Relaxed structures: F-43m BeSe(110) on F-43m VFeSb(110)

4 cells of BeSe(110) on 3 of VFeSb(110), with [1-10] along [1-1-2]; the film is strained by −3.6% and −3.6% in the plane and +2.1% along its normal. The learned potential PET-MAD placed the film on the substrate, for up to three pairs of terminations. DFT then relaxed up to 6 Å on each side of the interface, with the rest of the substrate held and the rest of the film rigid, and the same atoms of each slab alone.

The interface (40 Be, 33 Fe, 33 Sb, 40 Se and 33 V atoms), relaxed in r2SCAN+rVV10:
179
Lattice="4.0576 5.7383 0 -8.1151 5.7383 0 0 0 53.76" pbc="T T F"
Sb -0.001 2.68 7.117
Sb -4.058 8.418 7.117
Sb -0.001 8.418 7.117
Fe -2.029 4.205 7.543
Fe 2.029 4.205 7.543
V -4.059 5.588 7.541
V -0.002 5.588 7.541
Fe -2.029 9.943 7.543
V -4.059 11.326 7.541
V -2.029 2.849 9.242
V -6.086 8.587 9.242
V -2.029 8.587 9.242
Fe -0.002 1.352 9.322
Fe -4.059 7.09 9.322
Fe -0.002 7.09 9.322
Sb -6.088 5.712 9.454
Sb -2.03 5.712 9.454
Sb 2.027 5.712 9.454
Sb -0.002 2.826 11.342
Sb -4.059 8.564 11.342
Sb -0.002 8.564 11.342
V -4.057 5.696 11.438
V 0.001 5.696 11.438
V -4.057 11.435 11.438
Fe -2.031 4.268 11.455
Fe 2.027 4.268 11.455
Fe -2.031 10.006 11.455
Fe 0 1.435 13.418
V -2.029 2.869 13.418
V 2.029 2.869 13.418
Sb -6.086 5.738 13.418
Sb -2.029 5.738 13.418
Sb 2.029 5.738 13.418
Fe -4.058 7.173 13.418
Fe 0 7.173 13.418
V -2.029 8.607 13.418
V 0 0 15.447
Sb -4.058 2.869 15.447
Sb 0 2.869 15.447
Fe -6.086 4.304 15.447
Fe -2.029 4.304 15.447
Fe 2.029 4.304 15.447
V -4.058 5.738 15.447
V 0 5.738 15.447
Sb -4.058 8.607 15.447
Fe 0 1.435 17.476
V -2.029 2.869 17.476
V 2.029 2.869 17.476
Sb -6.086 5.738 17.476
Sb -2.029 5.738 17.476
Sb 2.029 5.738 17.476
Fe -4.058 7.173 17.476
Fe 0 7.173 17.476
V -2.029 8.607 17.476
V 0 0 19.504
Sb -4.058 2.869 19.504
Sb 0 2.869 19.504
Fe -6.086 4.304 19.504
Fe -2.029 4.304 19.504
Fe 2.029 4.304 19.504
V -4.058 5.738 19.504
V 0 5.738 19.504
Sb -4.058 8.607 19.504
Fe 0 1.435 21.533
V -2.029 2.869 21.533
V 2.029 2.869 21.533
Sb -6.086 5.738 21.533
Sb -2.029 5.738 21.533
Sb 2.029 5.738 21.533
Fe -4.058 7.173 21.533
Fe 0 7.173 21.533
V -2.029 8.607 21.533
Fe 2.011 4.282 23.538
V 4.053 5.732 23.525
Fe -2.026 10.008 23.544
Sb -4.014 2.876 23.563
Sb -0.05 2.875 23.562
Fe -2.024 4.359 23.596
V -4.015 5.732 23.572
V -0.028 5.752 23.56
Sb -4.069 8.588 23.565
V 1.933 2.867 25.542
Sb -6.118 5.764 25.522
Sb 2.027 5.781 25.497
V -1.973 8.595 25.528
Fe -0.014 1.458 25.604
Fe -4.019 7.067 25.566
Fe 0.036 7.229 25.628
Sb -1.937 5.714 25.713
V -2.077 2.875 25.764
Sb -4.104 8.696 27.296
Fe -6.196 4.411 27.539
Fe 2.022 4.403 27.5
V -4.129 5.627 27.588
V 4.009 5.711 27.59
Sb 0.094 2.761 27.727
Fe -2.175 4.319 27.743
Sb -0.265 8.532 27.741
V 0.281 5.671 27.773
Be -5.128 9.806 29.569
Be -6.998 6.983 29.74
Se -4.795 7.278 29.674
Be -2.899 3.664 29.781
Se -1.023 4.964 29.8
Se -2.958 10.526 29.755
Be -0.655 7.119 29.897
Se 1.489 7.226 29.933
Be 0.092 3.988 31.627
Se 2.208 4.508 31.644
Se -3.869 4.575 31.609
Be -3.848 6.754 31.613
Se -1.863 7.638 31.646
Se 0.209 1.818 31.678
Be -1.916 9.791 31.687
Be 2.283 6.659 31.803
Be -2.901 3.92 33.502
Se -0.858 4.668 33.496
Be -6.919 6.849 33.518
Be -0.87 6.847 33.495
Se -4.841 7.459 33.492
Se 1.208 7.483 33.536
Be -4.924 9.623 33.51
Se -2.891 10.416 33.528
Se 0.187 1.767 35.366
Be 0.156 3.939 35.366
Se -3.871 4.636 35.366
Se 2.216 4.636 35.366
Be -3.902 6.809 35.366
Be 2.184 6.809 35.366
Se -1.842 7.505 35.366
Be -1.873 9.678 35.366
Be -2.887 3.939 37.227
Se -0.828 4.636 37.227
Be -6.945 6.809 37.227
Be -0.859 6.809 37.227
Se -4.885 7.505 37.227
Se 1.201 7.505 37.227
Be -4.916 9.678 37.227
Se -2.856 10.374 37.227
Se 0.187 1.767 39.088
Be 0.156 3.939 39.089
Se -3.871 4.636 39.088
Se 2.216 4.636 39.088
Be -3.902 6.809 39.089
Be 2.184 6.809 39.089
Se -1.842 7.505 39.088
Be -1.873 9.678 39.089
Be -2.887 3.939 40.95
Se -0.828 4.636 40.949
Be -6.945 6.809 40.95
Be -0.859 6.809 40.95
Se -4.885 7.505 40.949
Se 1.201 7.505 40.949
Be -4.916 9.678 40.95
Se -2.856 10.374 40.949
Se 0.195 1.761 42.815
Be 0.163 3.936 42.781
Se -3.862 4.631 42.815
Se 2.224 4.631 42.815
Be -3.894 6.805 42.781
Be 2.192 6.805 42.781
Se -1.834 7.5 42.815
Be -1.866 9.674 42.781
Se -0.827 4.639 44.633
Se -4.885 7.508 44.633
Se 1.202 7.508 44.633
Se -2.856 10.378 44.633
Be -2.896 3.951 44.728
Be -6.954 6.82 44.728
Be -0.868 6.82 44.728
Be -4.925 9.689 44.728
Be 0.462 3.728 46.093
Be -3.596 6.597 46.093
Be 2.49 6.597 46.093
Be -1.567 9.466 46.093
Se 0.278 1.707 46.673
Se -3.78 4.576 46.673
Se 2.307 4.576 46.673
Se -1.751 7.445 46.673

The strained slab of F-43m BeSe(110) alone (40 Be and 40 Se atoms), relaxed in r2SCAN+rVV10:
80
Lattice="4.0576 5.7383 0 -8.1151 5.7383 0 0 0 30.24" pbc="T T F"
Se -0.77 4.54 6.59
Se -4.828 7.409 6.59
Se 1.259 7.409 6.59
Se -2.799 10.278 6.59
Be -2.626 3.7 7.165
Be -6.684 6.57 7.165
Be -0.597 6.57 7.165
Be -4.655 9.439 7.165
Be 0.117 3.913 8.538
Be -3.941 6.782 8.537
Be 2.146 6.782 8.537
Be -1.912 9.651 8.537
Se 0.158 1.732 8.638
Se -3.9 4.601 8.638
Se 2.187 4.601 8.638
Se -1.871 7.47 8.637
Be -2.911 3.902 10.494
Se -0.846 4.594 10.456
Be -6.968 6.771 10.494
Be -0.882 6.771 10.494
Se -4.904 7.463 10.455
Se 1.183 7.463 10.456
Be -4.94 9.64 10.494
Se -2.875 10.332 10.456
Se 0.157 1.733 12.328
Be 0.126 3.906 12.329
Se -3.901 4.603 12.328
Se 2.185 4.603 12.328
Be -3.932 6.775 12.329
Be 2.154 6.775 12.329
Se -1.872 7.472 12.328
Be -1.903 9.644 12.329
Be -2.918 3.906 14.19
Se -0.858 4.603 14.189
Be -6.975 6.775 14.19
Be -0.889 6.775 14.19
Se -4.915 7.472 14.189
Se 1.171 7.472 14.189
Be -4.946 9.644 14.19
Se -2.887 10.341 14.189
Se 0.157 1.733 16.051
Be 0.126 3.906 16.051
Se -3.901 4.603 16.051
Se 2.185 4.603 16.051
Be -3.932 6.775 16.051
Be 2.154 6.775 16.051
Se -1.872 7.472 16.051
Be -1.903 9.644 16.051
Be -2.918 3.906 17.912
Se -0.858 4.603 17.912
Be -6.975 6.775 17.912
Be -0.889 6.775 17.912
Se -4.915 7.472 17.912
Se 1.171 7.472 17.912
Be -4.946 9.644 17.912
Se -2.887 10.341 17.912
Be 0.133 3.903 19.743
Be -3.925 6.772 19.743
Be 2.162 6.772 19.743
Be -1.896 9.641 19.743
Se 0.165 1.728 19.777
Se -3.893 4.597 19.777
Se 2.194 4.597 19.777
Se -1.864 7.466 19.777
Se -0.857 4.606 21.596
Se -4.915 7.475 21.596
Se 1.172 7.475 21.596
Se -2.886 10.344 21.596
Be -2.926 3.917 21.691
Be -6.984 6.786 21.691
Be -0.898 6.786 21.691
Be -4.955 9.656 21.691
Be 0.431 3.695 23.055
Be -3.626 6.564 23.055
Be 2.46 6.564 23.055
Be -1.597 9.433 23.055
Se 0.248 1.673 23.636
Se -3.81 4.542 23.636
Se 2.277 4.542 23.636
Se -1.781 7.411 23.636
